Relaxed structures from a DFT study of interstitial H in amorphous In-Ga-Zn oxide (In:Ga:Zn = 5:1:6)

They can include metastable forms and reference structures, such as a clean host or a free molecule. Learned potentials proposed many of the starting structures, and made any amorphous part.

A periodic cell (Ga6HIn30O90Zn36, charge -1), relaxed in r2SCAN:
163
Lattice="12.7451 0 0 0 12.7451 0 0 0 12.7451" pbc="T T T"
O 6.219 1.528 0.037
O 6.788 4.482 0.163
Ga 2.986 5.119 0.172
O 9.124 12.686 0.198
O 1.146 11.534 0.264
O 10.591 6.154 0.367
O 3.77 3.469 0.53
O 4.783 10.973 0.508
O 4.156 6.432 0.613
O 9.466 8.826 0.59
O 1.31 1.73 0.838
Zn 11.343 9.232 0.807
Zn 8.613 4.06 0.868
O 1.412 5.678 1.015
Zn 12.511 2.867 1.108
Zn 8.887 10.841 1.052
Zn 2.996 11.619 1.066
Zn 12.399 12.511 1.107
O 10.945 11.093 1.323
In 5.803 3.075 1.435
O 2.567 9.458 1.501
In 9.163 7.021 1.66
O 7.117 7.115 1.766
Zn 3.309 7.629 1.819
In 9.412 1.314 1.873
In 5.753 9.575 1.891
O 11.526 1.262 2.08
In 2.667 2.312 2.222
O 7.73 2.587 2.175
O 9.091 4.993 2.459
O 12.246 8.729 2.497
O 7.717 10.056 2.524
O 12.287 3.887 2.834
O 2.962 12.648 2.779
O 4.644 2.119 2.87
O 2.875 4.273 3.026
O 4.809 8.073 3.12
O 0.37 11.462 3.143
In 1.116 5.399 3.203
In 1.308 9.477 3.154
O 9.064 12.407 3.23
O 5.931 4.623 3.382
Zn 6.213 6.637 3.417
O 2.042 7.335 3.353
In 10.982 11.448 3.419
O 5.32 10.995 3.542
Zn 10.671 4.907 3.579
O 9.707 7.506 3.63
In 4.843 0.283 3.704
Zn 7.347 11.474 3.86
Ga 1.505 12.67 3.911
O 1.343 1.799 3.961
O 9.719 2.417 3.977
In 7.918 3.728 3.95
Ga 11.421 8.092 3.978
Zn 8.469 9.035 4.019
In 11.859 2.132 4.087
O 12.034 6.238 4.102
Ga 4.26 4.368 4.239
O 6.784 0.505 4.577
O 10.386 9.818 4.562
O 7.29 7.5 4.839
O 11.214 0.191 4.921
Zn 9.185 0.795 4.896
In 3.48 7.796 4.857
O 2.433 9.773 4.893
O 9.293 4.885 5.201
Zn 4.324 10.543 5.185
O 4.289 5.917 5.339
O 1.526 4.928 5.43
Zn 8.964 6.739 5.437
O 7.654 10.226 5.505
O 3.882 3.143 5.613
O 12.422 8.416 5.594
O 1.393 12.352 5.7
O 4.303 12.489 5.796
In 1.761 2.861 5.903
O 7.125 3.15 5.934
O 12.449 2.575 6.092
In 0.136 6.375 6.061
Zn 6.559 8.544 6.238
O 4.643 8.968 6.248
Zn 12.324 12.488 6.396
In 6.253 0.665 6.533
O 1.981 7.426 6.549
In 10.787 9.45 6.602
O 8.632 0.312 6.718
Zn 5.496 3.577 6.767
Zn 8.568 4.114 6.819
In 1.352 9.461 6.829
O 9.906 7.604 6.892
Ga 8.175 11.201 6.942
Ga 2.786 12.459 6.892
In 3.039 5.642 7.078
O 12.385 10.635 7.234
O 2.284 1.38 7.593
Zn 11.7 3.481 7.604
O 11.894 5.407 7.553
O 2.731 10.824 7.731
O 6.591 11.672 7.748
O 5.299 1.793 7.922
O 9.74 3.03 7.919
O 9.569 10.585 7.91
O 4.584 4.575 8.104
O 6.396 8.247 8.129
O 11.846 0.348 8.175
O 1.915 4.165 8.195
In 9.894 0.985 8.277
Zn 4.491 8.725 8.253
O 8.332 5.568 8.386
In 10.377 6.321 8.541
In 3.458 2.77 8.756
O 3.477 7.107 8.826
Zn 0.727 1.258 8.961
O 0.838 9.031 9.13
Zn 12.328 11.344 9.113
O 12.27 2.834 9.401
Zn 8.793 3.941 9.507
In 7.273 7.113 9.543
In 6.395 10.853 9.626
Zn 6.034 1.521 9.666
Zn 9.595 9.72 9.685
Zn 2.424 10.551 9.694
Zn 4.245 5.553 9.799
O 4.52 10.052 9.809
O 10.42 7.879 9.942
O 1.235 12.154 9.864
In 1.914 7.476 10.142
O 7.513 2.763 10.225
In 0.966 4.201 10.201
O 7.789 9.459 10.176
O 9.707 0.957 10.321
O 10.257 4.863 10.312
O 2.035 2.254 10.413
O 4.769 2.863 10.422
O 0.275 6.234 10.457
Zn 12.082 8.819 10.45
O 11.101 10.686 10.505
O 5.894 5.872 10.626
O 6.499 12.667 10.647
O 2.733 5.274 11.049
Zn 6.254 3.975 11.093
In 11.046 2.694 11.171
O 2.578 9.141 11.271
Zn 9.818 6.466 11.389
O 8.013 7.088 11.528
Zn 10.595 12.282 11.569
In 1.374 0.501 11.718
In 8.04 1.268 11.723
Zn 3.621 2.216 11.815
Zn 4.41 9.562 11.783
O 12.015 0.831 11.919
O 12.509 3.909 12.145
Zn 7.845 9.058 12.13
O 3.441 0.343 12.212
O 12.605 8.392 12.297
Zn 5.347 12.606 12.369
In 12.543 6.097 12.53
O 5.873 8.656 12.625
H 7.627 10.682 12.601
O 9.511 2.673 12.664
In 6.172 6.552 12.726
Zn 1.338 9.607 12.705

A periodic cell (Ga6HIn30O90Zn36, charge -1), relaxed in HSE06:
163
Lattice="12.7451 0 0 0 12.7451 0 0 0 12.7451" pbc="T T T"
O 6.241 1.536 0.037
O 6.773 4.477 0.172
Ga 2.99 5.115 0.183
O 9.127 12.701 0.194
O 1.147 11.546 0.269
O 10.611 6.198 0.353
O 3.779 3.469 0.544
O 4.778 10.981 0.503
O 4.154 6.429 0.615
O 9.453 8.823 0.595
O 1.327 1.748 0.836
Zn 11.33 9.224 0.828
Zn 8.598 4.05 0.867
O 1.409 5.667 1.02
Zn 12.521 2.869 1.118
Zn 8.877 10.841 1.057
Zn 2.996 11.642 1.069
Zn 12.373 12.505 1.095
In 5.81 3.063 1.439
O 10.934 11.091 1.35
O 2.564 9.457 1.506
In 9.174 7.016 1.657
O 7.138 7.073 1.746
Zn 3.323 7.633 1.828
In 9.409 1.307 1.88
In 5.74 9.605 1.891
O 11.515 1.266 2.081
In 2.674 2.312 2.224
O 7.738 2.591 2.183
O 9.112 4.992 2.442
O 12.264 8.728 2.506
O 7.697 10.057 2.531
O 4.645 2.087 2.841
O 12.3 3.883 2.85
O 2.96 12.641 2.8
O 2.865 4.259 3.04
O 4.817 8.092 3.121
In 1.124 5.399 3.205
In 1.316 9.478 3.15
O 0.363 11.451 3.158
O 9.056 12.415 3.242
O 5.923 4.626 3.377
Zn 6.225 6.65 3.402
O 2.055 7.327 3.359
In 10.975 11.452 3.43
O 5.311 11.012 3.541
Zn 10.686 4.907 3.576
O 9.725 7.517 3.613
In 4.832 0.285 3.724
O 1.334 1.795 3.949
In 7.931 3.751 3.941
Zn 7.339 11.475 3.874
Ga 1.49 12.671 3.904
O 9.719 2.416 3.98
Ga 11.436 8.088 3.976
Zn 8.473 9.037 4.015
In 11.85 2.131 4.087
O 12.056 6.24 4.1
Ga 4.26 4.38 4.238
O 6.754 0.494 4.625
O 10.398 9.82 4.563
O 7.305 7.503 4.832
O 11.215 0.196 4.914
Zn 9.179 0.803 4.907
In 3.477 7.787 4.862
O 2.42 9.753 4.894
O 9.322 4.895 5.178
Zn 4.306 10.526 5.171
O 4.269 5.916 5.345
O 1.532 4.926 5.447
Zn 8.983 6.744 5.421
O 7.66 10.233 5.511
O 3.874 3.134 5.59
O 12.424 8.402 5.598
O 1.387 12.368 5.693
O 4.281 12.466 5.807
In 1.763 2.855 5.866
O 7.133 3.233 5.898
O 12.462 2.594 6.078
In 0.142 6.37 6.058
Zn 6.562 8.537 6.236
O 4.644 8.957 6.244
Zn 12.318 12.474 6.389
In 6.197 0.574 6.564
O 1.977 7.421 6.559
In 10.796 9.434 6.591
O 8.651 0.302 6.74
Zn 5.491 3.551 6.746
Zn 8.588 4.126 6.798
In 1.349 9.45 6.829
O 9.918 7.6 6.887
Ga 8.2 11.198 6.944
Ga 2.76 12.457 6.894
In 3.028 5.632 7.082
O 12.387 10.621 7.22
O 11.891 5.428 7.547
O 2.289 1.389 7.585
Zn 11.723 3.499 7.606
O 2.705 10.825 7.727
O 6.615 11.636 7.765
O 5.313 1.785 7.908
O 9.752 3.036 7.906
O 9.581 10.549 7.89
O 4.568 4.557 8.09
O 6.405 8.193 8.126
O 11.844 0.353 8.163
O 1.919 4.182 8.232
In 9.909 1.009 8.273
Zn 4.517 8.701 8.262
O 8.342 5.568 8.381
In 10.373 6.325 8.535
In 3.447 2.772 8.751
O 3.467 7.098 8.836
Zn 0.727 1.265 8.967
O 0.83 9.036 9.133
Zn 12.327 11.347 9.1
O 12.271 2.845 9.415
Zn 8.806 3.939 9.495
In 7.254 7.063 9.537
Zn 6.044 1.546 9.664
Zn 9.586 9.706 9.667
Zn 2.417 10.555 9.688
In 6.4 10.869 9.654
Zn 4.225 5.532 9.797
O 4.539 10.051 9.806
O 10.429 7.878 9.927
O 1.228 12.161 9.873
In 1.907 7.496 10.124
O 7.519 2.775 10.236
In 0.974 4.2 10.221
O 7.783 9.485 10.184
O 9.707 0.98 10.308
O 10.257 4.878 10.302
O 2.027 2.245 10.41
O 4.754 2.855 10.409
O 0.313 6.238 10.486
Zn 12.071 8.835 10.466
O 11.089 10.696 10.486
O 5.874 5.858 10.631
O 6.498 12.684 10.641
Zn 6.239 3.962 11.107
O 2.739 5.228 11.068
In 11.058 2.697 11.182
O 2.579 9.143 11.258
Zn 9.818 6.482 11.379
O 7.997 7.077 11.5
Zn 10.588 12.3 11.543
In 1.375 0.5 11.725
In 8.05 1.282 11.725
Zn 3.598 2.236 11.813
Zn 4.413 9.562 11.783
O 12.02 0.832 11.92
O 12.503 3.916 12.148
Zn 7.826 9.049 12.133
O 3.436 0.359 12.218
O 12.605 8.412 12.306
Zn 5.344 12.626 12.364
In 12.556 6.104 12.535
H 7.588 10.695 12.616
O 9.517 2.677 12.655
In 6.165 6.547 12.726
O 5.857 8.647 12.654
Zn 1.35 9.613 12.703

A periodic cell (Ga6HIn30O90Zn36, charge -1), relaxed in r2SCAN:
163
Lattice="12.7451 0 0 0 12.7451 0 0 0 12.7451" pbc="T T T"
O 9.566 2.604 0.008
O 6.784 4.514 0.208
Ga 2.983 5.126 0.18
O 8.978 12.541 0.176
O 10.576 6.331 0.3
O 1.199 11.512 0.269
O 3.797 3.485 0.499
O 9.363 8.952 0.549
O 4.772 10.991 0.546
O 4.133 6.485 0.558
Zn 11.324 9.255 0.767
O 1.214 1.716 0.906
Zn 8.604 4.015 0.86
O 1.401 5.703 1.007
Zn 2.979 11.584 1.15
Zn 12.468 2.894 1.188
Zn 8.955 10.873 1.236
Zn 12.5 12.559 1.167
O 10.996 11.123 1.298
In 5.803 3.023 1.384
O 2.567 9.444 1.535
In 9.14 7.038 1.635
O 7.104 7.103 1.733
Zn 3.264 7.597 1.832
In 9.368 1.267 1.86
In 5.655 9.564 1.933
O 11.474 1.234 2.137
In 2.665 2.264 2.188
O 7.7 2.56 2.153
O 9.097 4.995 2.42
O 12.217 8.754 2.483
O 7.648 10.047 2.472
O 4.642 2.036 2.775
O 2.917 12.62 2.842
O 12.24 3.892 2.881
O 2.853 4.253 2.97
O 4.784 8.02 3.122
O 0.37 11.466 3.148
In 1.097 5.387 3.206
In 1.29 9.47 3.177
O 9.034 12.329 3.181
O 5.897 4.597 3.346
Zn 6.195 6.593 3.388
O 2.017 7.326 3.369
In 11.001 11.456 3.423
Zn 10.653 4.939 3.586
O 9.691 7.52 3.586
O 5.268 10.941 3.599
In 4.799 0.245 3.717
In 7.904 3.713 3.924
Zn 7.296 11.434 3.868
O 1.303 1.805 3.967
O 9.639 2.345 3.988
Ga 11.406 8.113 3.979
Zn 8.441 9.007 3.991
Ga 1.462 12.684 3.968
In 11.785 2.118 4.124
O 12.022 6.269 4.091
Ga 4.223 4.371 4.2
O 10.382 9.816 4.544
O 6.732 0.46 4.567
O 7.274 7.437 4.815
O 11.144 0.168 4.941
Zn 9.111 0.729 4.912
In 3.457 7.791 4.878
O 2.416 9.754 4.927
O 9.324 4.85 5.169
O 4.264 5.903 5.318
Zn 4.308 10.52 5.294
O 1.504 4.918 5.405
Zn 8.952 6.693 5.41
O 7.646 10.143 5.449
O 3.845 3.123 5.548
O 12.414 8.428 5.607
O 1.283 12.354 5.746
O 4.214 12.481 5.789
In 1.724 2.862 5.888
O 7.128 3.175 5.871
O 12.421 2.531 6.118
In 0.114 6.359 6.061
Zn 6.569 8.475 6.239
O 4.66 8.903 6.291
In 6.194 0.51 6.546
Zn 12.209 12.555 6.475
O 1.953 7.401 6.576
In 10.758 9.478 6.602
O 8.499 0.192 6.695
Zn 5.47 3.535 6.664
Zn 8.617 4.005 6.785
O 9.909 7.605 6.817
In 1.31 9.454 6.864
Ga 2.705 12.459 6.899
Ga 8.057 11.08 6.95
In 3.054 5.645 7.079
O 12.34 10.649 7.28
O 11.837 5.339 7.5
O 2.231 1.386 7.597
Zn 11.613 3.386 7.637
O 6.363 11.4 7.592
O 2.714 10.825 7.72
O 5.277 1.801 7.817
O 9.477 10.534 7.917
O 9.688 2.882 7.956
O 4.621 4.555 8.065
O 11.655 0.37 8.235
O 1.954 4.172 8.2
O 6.564 8.259 8.174
O 8.38 5.474 8.262
Zn 4.635 8.764 8.315
In 9.558 0.813 8.47
In 10.395 6.395 8.485
In 3.472 2.729 8.73
O 3.555 7.107 8.83
Zn 0.655 1.245 8.951
O 0.879 9.034 9.121
Zn 12.273 11.417 9.139
Zn 6.334 1.824 9.416
O 12.305 2.85 9.438
In 7.181 6.785 9.386
Zn 9.012 3.971 9.521
O 7.583 0.351 9.562
Zn 9.506 9.814 9.743
Zn 2.452 10.556 9.673
In 6.363 11.275 9.686
Zn 4.195 5.473 9.773
O 4.6 10.074 9.784
O 10.4 8.012 9.861
O 1.241 12.184 9.857
In 1.973 7.507 10.119
In 0.98 4.222 10.181
O 10.347 5.089 10.241
O 4.86 2.8 10.348
O 7.651 2.989 10.334
O 2.073 2.254 10.43
O 0.334 6.267 10.447
Zn 12.093 8.881 10.414
O 9.956 1.036 10.49
O 11.122 10.7 10.538
O 7.877 10.234 10.61
O 5.82 5.814 10.653
H 5.356 12.423 10.737
O 2.737 5.217 11.055
Zn 6.229 3.951 11.183
In 11.179 2.565 11.273
Zn 9.817 6.639 11.313
O 7.957 7.144 11.325
O 2.628 9.165 11.268
In 8.137 1.258 11.598
In 1.421 0.491 11.739
Zn 3.651 2.27 11.744
Zn 4.489 9.624 11.721
Zn 10.623 12.198 11.709
O 12.082 0.736 12.034
Zn 7.831 9.008 12.054
O 12.494 3.93 12.19
O 12.599 8.424 12.275
Zn 5.241 12.657 12.399
O 3.398 0.509 12.493
In 12.537 6.128 12.498
O 6.299 1.493 12.63
O 5.939 8.731 12.636
In 6.153 6.588 12.692
Zn 1.37 9.592 12.7

A periodic cell (Ga6HIn30O90Zn36, charge -1), relaxed in HSE06:
163
Lattice="12.7451 0 0 0 12.7451 0 0 0 12.7451" pbc="T T T"
O 9.57 2.603 0.013
O 6.76 4.49 0.206
Ga 2.986 5.102 0.199
O 8.999 12.552 0.172
O 10.602 6.378 0.292
O 1.197 11.52 0.278
O 3.807 3.464 0.525
O 4.771 10.987 0.536
O 4.128 6.467 0.563
O 9.351 8.951 0.555
Zn 11.316 9.235 0.792
O 1.246 1.737 0.902
Zn 8.581 4.005 0.862
O 1.4 5.685 1.018
Zn 2.983 11.607 1.145
Zn 12.489 2.893 1.198
Zn 8.964 10.877 1.236
Zn 12.476 12.542 1.166
O 10.992 11.108 1.341
In 5.811 2.982 1.373
O 2.562 9.437 1.532
In 9.152 7.03 1.631
O 7.126 7.065 1.709
Zn 3.274 7.594 1.838
In 9.378 1.27 1.864
In 5.646 9.585 1.93
O 11.477 1.24 2.139
In 2.673 2.273 2.204
O 7.703 2.56 2.163
O 9.116 4.994 2.402
O 12.237 8.742 2.496
O 7.633 10.06 2.464
O 4.648 2.012 2.762
O 12.257 3.888 2.898
O 2.92 12.618 2.856
O 2.85 4.25 2.99
O 4.79 8.038 3.117
In 1.103 5.387 3.218
In 1.298 9.47 3.168
O 0.367 11.457 3.164
O 9.036 12.345 3.189
O 5.899 4.611 3.367
Zn 6.208 6.609 3.374
O 2.028 7.318 3.377
In 10.998 11.46 3.442
Zn 10.661 4.931 3.583
O 9.704 7.534 3.569
O 5.261 10.959 3.589
In 4.791 0.25 3.739
In 7.905 3.726 3.918
Zn 7.291 11.442 3.869
O 1.305 1.803 3.964
O 9.647 2.358 3.984
Ga 11.417 8.107 3.982
Zn 8.441 9.018 3.981
Ga 1.455 12.684 3.962
In 11.787 2.121 4.124
O 12.034 6.266 4.098
Ga 4.228 4.387 4.208
O 10.393 9.816 4.547
O 6.71 0.453 4.599
O 7.285 7.456 4.804
O 11.15 0.181 4.934
Zn 9.116 0.745 4.915
In 3.451 7.786 4.883
O 2.401 9.737 4.923
O 9.322 4.859 5.151
O 4.244 5.909 5.333
Zn 4.291 10.512 5.272
O 1.505 4.918 5.423
Zn 8.961 6.703 5.392
O 7.65 10.16 5.448
O 3.839 3.128 5.541
O 12.408 8.411 5.617
O 1.285 12.373 5.741
O 4.209 12.468 5.8
In 1.728 2.86 5.868
O 7.127 3.219 5.853
O 12.432 2.556 6.105
In 0.118 6.356 6.064
Zn 6.568 8.48 6.235
O 4.657 8.903 6.279
Zn 12.209 12.553 6.47
In 6.177 0.478 6.565
O 1.948 7.399 6.589
In 10.76 9.464 6.595
O 8.513 0.201 6.707
Zn 5.465 3.525 6.665
Zn 8.617 4.019 6.772
O 9.907 7.604 6.815
In 1.298 9.45 6.856
Ga 8.077 11.095 6.941
Ga 2.696 12.463 6.897
In 3.043 5.636 7.086
O 12.334 10.646 7.251
O 11.831 5.367 7.501
O 2.243 1.396 7.591
Zn 11.629 3.407 7.642
O 6.393 11.4 7.611
O 2.686 10.827 7.711
O 5.295 1.797 7.814
O 9.694 2.896 7.944
O 9.478 10.505 7.895
O 4.605 4.55 8.069
O 11.652 0.378 8.228
O 1.962 4.181 8.23
O 6.549 8.209 8.167
O 8.37 5.482 8.262
Zn 4.644 8.75 8.316
In 9.567 0.846 8.469
In 10.376 6.4 8.478
In 3.473 2.731 8.732
O 3.53 7.105 8.848
Zn 0.661 1.258 8.961
O 0.836 9.048 9.107
Zn 12.278 11.417 9.115
Zn 6.327 1.796 9.437
In 7.165 6.762 9.392
O 12.307 2.867 9.454
Zn 9.004 3.973 9.508
O 7.608 0.347 9.578
Zn 9.496 9.814 9.727
Zn 2.463 10.584 9.666
In 6.383 11.271 9.694
Zn 4.165 5.474 9.788
O 4.615 10.08 9.776
O 10.394 8.01 9.851
O 1.233 12.188 9.863
In 1.942 7.558 10.078
In 0.995 4.213 10.2
O 10.331 5.106 10.225
O 4.847 2.769 10.348
O 7.648 2.986 10.336
O 2.058 2.23 10.42
Zn 12.064 8.899 10.431
O 9.965 1.073 10.482
O 0.394 6.262 10.487
O 11.108 10.717 10.513
O 7.867 10.208 10.609
O 5.805 5.807 10.654
H 5.364 12.437 10.697
O 2.758 5.106 11.086
Zn 6.213 3.941 11.17
O 2.62 9.182 11.24
In 11.194 2.566 11.289
Zn 9.817 6.645 11.308
O 7.943 7.122 11.317
In 8.155 1.271 11.601
In 1.416 0.483 11.745
Zn 3.613 2.284 11.747
Zn 4.491 9.618 11.712
Zn 10.62 12.221 11.674
O 12.087 0.739 12.04
Zn 7.814 8.978 12.056
O 12.483 3.936 12.197
O 12.6 8.441 12.278
Zn 5.238 12.656 12.383
O 3.395 0.494 12.456
In 12.554 6.132 12.509
O 6.326 1.467 12.634
In 6.141 6.568 12.696
O 5.922 8.711 12.652
Zn 1.38 9.6 12.692

A periodic cell (Ga6HIn30O90Zn36, charge -1), relaxed in r2SCAN:
163
Lattice="12.7451 0 0 0 12.7451 0 0 0 12.7451" pbc="T T T"
Zn 5.435 12.739 0.036
Ga 2.979 5.114 0.211
O 9.019 12.589 0.199
O 6.821 4.557 0.292
O 10.553 6.315 0.33
O 1.212 11.543 0.25
O 9.405 8.929 0.49
O 4.799 10.839 0.538
O 3.769 3.465 0.551
O 4.123 6.491 0.555
Zn 11.369 9.239 0.786
O 1.291 1.697 0.886
Zn 8.629 4.073 0.862
O 1.393 5.716 1.015
Zn 9.05 10.804 1.005
Zn 12.534 2.895 1.11
Zn 3.048 11.637 1.073
Zn 12.508 12.557 1.122
O 11.015 11.124 1.319
In 5.83 3.032 1.551
O 2.533 9.465 1.559
In 9.121 7.099 1.677
In 9.479 1.376 1.821
O 7.059 7.27 1.755
Zn 3.229 7.61 1.82
In 5.818 9.357 1.826
O 6.051 0.241 1.953
O 11.553 1.278 2.071
In 2.675 2.341 2.224
O 7.8 2.616 2.199
O 9.114 5.074 2.425
O 7.702 10.155 2.407
O 12.169 8.818 2.547
O 12.291 3.914 2.822
Zn 7.36 12.008 2.798
O 3.056 12.662 2.828
O 2.837 4.333 2.987
O 4.578 2.367 3.12
O 4.758 7.994 3.087
O 0.435 11.498 3.119
In 1.086 5.427 3.219
In 1.277 9.469 3.212
H 4.147 10.76 3.161
O 9.12 12.544 3.261
O 5.965 4.652 3.358
O 1.987 7.356 3.377
In 11.053 11.462 3.417
Zn 6.18 6.625 3.454
Zn 10.673 4.893 3.593
O 9.6 7.692 3.612
O 5.005 10.747 3.613
In 4.953 0.369 3.739
In 7.951 3.819 3.928
Ga 1.578 12.677 3.94
O 1.369 1.804 3.972
O 9.796 2.5 3.988
Ga 11.35 8.132 4.014
In 11.925 2.159 4.076
O 11.967 6.289 4.088
Zn 8.382 9.266 4.094
Ga 4.263 4.262 4.181
O 10.361 9.925 4.616
O 11.294 0.21 4.889
Zn 9.376 0.87 4.945
O 7.21 7.515 4.862
In 3.478 7.768 4.867
O 2.413 9.706 4.965
O 9.323 4.954 5.178
O 4.269 5.877 5.266
O 1.458 4.919 5.403
Zn 8.905 6.798 5.386
Zn 4.274 10.487 5.505
O 12.369 8.418 5.627
O 7.563 10.139 5.632
O 3.82 3.203 5.692
O 1.344 12.317 5.706
O 7.153 3.179 5.833
O 4.17 12.385 5.841
In 1.735 2.873 5.921
O 12.438 2.568 6.106
In 0.106 6.368 6.061
In 6.156 0.607 6.317
Zn 6.609 8.529 6.37
O 4.653 8.832 6.379
Zn 12.306 12.471 6.427
O 8.712 0.289 6.639
O 1.961 7.365 6.588
In 10.742 9.481 6.647
Zn 5.536 3.519 6.739
Zn 8.631 4.036 6.747
O 9.836 7.636 6.876
In 1.32 9.39 6.893
Ga 8.133 11.236 6.93
Ga 2.69 12.424 6.947
In 3.089 5.606 7.043
O 12.374 10.616 7.285
O 11.838 5.403 7.539
O 2.222 1.362 7.6
Zn 11.686 3.474 7.617
O 5.292 1.756 7.844
O 2.696 10.776 7.756
O 6.624 11.801 7.816
O 9.755 2.95 7.892
O 9.536 10.64 7.939
O 4.656 4.588 8.059
O 11.862 0.342 8.208
O 1.948 4.162 8.204
In 9.879 0.9 8.282
O 8.325 5.442 8.265
O 6.558 8.342 8.344
Zn 4.568 8.659 8.379
In 10.321 6.351 8.499
In 3.471 2.724 8.675
O 3.566 7.032 8.891
Zn 0.725 1.263 9.001
O 0.88 8.966 9.138
Zn 12.382 11.348 9.147
O 12.266 2.846 9.421
In 7.091 6.702 9.406
Zn 8.832 3.865 9.468
Zn 6.02 1.522 9.591
Zn 9.607 9.77 9.691
Zn 2.445 10.514 9.714
In 6.404 10.979 9.694
Zn 4.204 5.337 9.831
O 4.565 10.071 9.813
O 10.408 7.929 9.898
O 1.296 12.146 9.891
O 7.532 2.725 10.172
In 0.974 4.189 10.213
In 1.971 7.423 10.157
O 9.731 0.92 10.339
O 4.729 2.906 10.331
O 10.228 4.896 10.256
O 2.033 2.226 10.425
Zn 12.111 8.789 10.431
O 0.277 6.235 10.464
O 11.193 10.664 10.532
O 8.052 10.258 10.649
O 5.847 5.65 10.696
O 6.392 0.017 10.77
O 2.696 5.241 11.087
In 11.066 2.63 11.182
Zn 6.274 3.741 11.313
Zn 9.806 6.48 11.324
O 7.975 7.044 11.303
O 2.611 9.113 11.279
Zn 10.629 12.243 11.552
In 1.451 0.518 11.731
In 8.014 1.216 11.666
Zn 3.747 2.208 11.804
Zn 4.441 9.597 11.77
O 12.039 0.803 11.927
Zn 7.891 8.895 11.948
O 12.458 3.922 12.164
O 12.621 8.404 12.307
O 3.515 0.388 12.372
O 6.172 1.929 12.541
In 12.524 6.115 12.525
O 5.991 8.651 12.471
O 9.503 2.628 12.669
In 6.15 6.53 12.689
Zn 1.377 9.613 12.71

A periodic cell (Ga6HIn30O90Zn36, charge -1), relaxed in HSE06:
163
Lattice="12.7451 0 0 0 12.7451 0 0 0 12.7451" pbc="T T T"
Zn 5.436 0.013 0.082
Ga 2.974 5.119 0.202
O 9.023 12.592 0.19
O 6.811 4.559 0.287
O 10.57 6.358 0.325
O 1.217 11.548 0.256
O 9.392 8.936 0.498
O 4.796 10.844 0.54
O 3.766 3.476 0.554
O 4.122 6.483 0.554
Zn 11.357 9.222 0.804
O 1.302 1.703 0.893
Zn 8.617 4.059 0.863
O 1.385 5.705 1.014
Zn 9.05 10.814 1.035
Zn 12.533 2.891 1.12
Zn 3.047 11.649 1.077
Zn 12.49 12.551 1.119
O 11.012 11.116 1.348
In 5.834 3.052 1.544
O 2.527 9.445 1.548
In 9.125 7.096 1.674
O 7.074 7.246 1.736
In 9.462 1.36 1.83
Zn 3.236 7.6 1.829
In 5.795 9.37 1.832
O 6.074 0.228 1.997
O 11.536 1.283 2.067
In 2.668 2.37 2.22
O 7.799 2.624 2.203
O 9.126 5.073 2.409
O 7.687 10.135 2.407
O 12.192 8.812 2.554
O 12.304 3.907 2.838
Zn 7.335 11.958 2.892
O 3.089 12.622 2.867
O 2.826 4.338 2.999
O 4.568 2.378 3.08
O 4.764 7.995 3.088
H 4.201 10.902 3.139
O 0.443 11.491 3.129
In 1.087 5.428 3.224
In 1.293 9.468 3.198
O 9.117 12.531 3.259
O 5.962 4.656 3.364
Zn 6.198 6.634 3.439
O 1.995 7.346 3.383
In 11.062 11.456 3.428
Zn 10.679 4.891 3.584
O 9.626 7.686 3.597
O 5.034 10.752 3.606
In 4.97 0.431 3.752
In 7.957 3.819 3.926
Ga 1.588 12.671 3.938
O 1.373 1.794 3.956
O 9.796 2.49 3.987
Ga 11.369 8.124 4.012
In 11.922 2.152 4.07
O 11.985 6.282 4.089
Zn 8.383 9.249 4.095
Ga 4.259 4.282 4.18
O 10.376 9.917 4.611
O 7.233 7.527 4.849
O 11.305 0.208 4.875
Zn 9.383 0.859 4.944
In 3.472 7.758 4.872
O 2.391 9.684 4.964
O 9.325 4.951 5.159
O 4.245 5.874 5.281
O 1.462 4.913 5.421
Zn 8.923 6.795 5.376
Zn 4.25 10.477 5.455
O 12.365 8.399 5.633
O 7.571 10.16 5.625
O 3.815 3.186 5.659
O 1.346 12.337 5.705
O 7.151 3.226 5.822
In 1.741 2.859 5.893
O 4.152 12.36 5.867
O 12.451 2.583 6.088
In 0.107 6.361 6.06
In 6.096 0.554 6.341
Zn 6.603 8.541 6.351
O 4.645 8.835 6.359
Zn 12.305 12.455 6.418
O 1.951 7.357 6.595
In 10.744 9.462 6.634
O 8.77 0.278 6.66
Zn 5.518 3.496 6.726
Zn 8.629 4.052 6.742
O 9.852 7.622 6.87
In 1.309 9.377 6.893
Ga 8.156 11.244 6.926
In 3.063 5.593 7.047
Ga 2.674 12.416 6.957
O 12.369 10.602 7.267
O 11.836 5.42 7.536
O 2.229 1.365 7.603
Zn 11.71 3.489 7.618
O 5.283 1.749 7.846
O 2.658 10.769 7.761
O 6.649 11.803 7.819
O 9.767 2.969 7.885
O 9.532 10.587 7.916
O 4.621 4.568 8.049
O 11.866 0.344 8.196
O 1.942 4.164 8.234
In 9.906 0.94 8.281
O 8.325 5.449 8.266
O 6.542 8.278 8.315
Zn 4.58 8.647 8.37
In 10.32 6.353 8.497
In 3.461 2.727 8.682
O 3.541 7.035 8.891
Zn 0.728 1.265 9.007
O 0.856 8.962 9.136
Zn 12.381 11.347 9.131
O 12.263 2.85 9.438
In 7.098 6.69 9.41
Zn 8.85 3.875 9.465
Zn 6.033 1.55 9.592
Zn 9.59 9.769 9.682
Zn 2.438 10.516 9.713
In 6.4 11.016 9.7
Zn 4.194 5.351 9.822
O 4.59 10.076 9.806
O 10.403 7.931 9.885
O 1.288 12.149 9.903
In 1.953 7.438 10.139
O 7.543 2.744 10.187
In 0.976 4.184 10.228
O 10.225 4.937 10.242
O 9.738 0.946 10.33
O 4.721 2.895 10.33
O 2.024 2.218 10.438
Zn 12.09 8.801 10.441
O 0.302 6.229 10.49
O 11.176 10.676 10.511
O 8.017 10.223 10.626
O 5.839 5.658 10.689
O 6.421 0.04 10.761
O 2.697 5.216 11.088
In 11.085 2.603 11.204
Zn 6.261 3.747 11.308
Zn 9.806 6.51 11.321
O 7.961 7.043 11.301
O 2.611 9.116 11.255
Zn 10.616 12.25 11.537
In 1.456 0.51 11.74
In 8.021 1.23 11.669
Zn 3.728 2.219 11.807
Zn 4.445 9.601 11.763
O 12.047 0.788 11.932
Zn 7.872 8.889 11.959
O 12.445 3.918 12.169
O 12.618 8.418 12.308
O 3.515 0.397 12.381
In 12.527 6.116 12.528
O 5.974 8.646 12.501
O 6.187 1.923 12.561
O 9.51 2.619 12.672
In 6.143 6.529 12.688
Zn 1.386 9.613 12.699
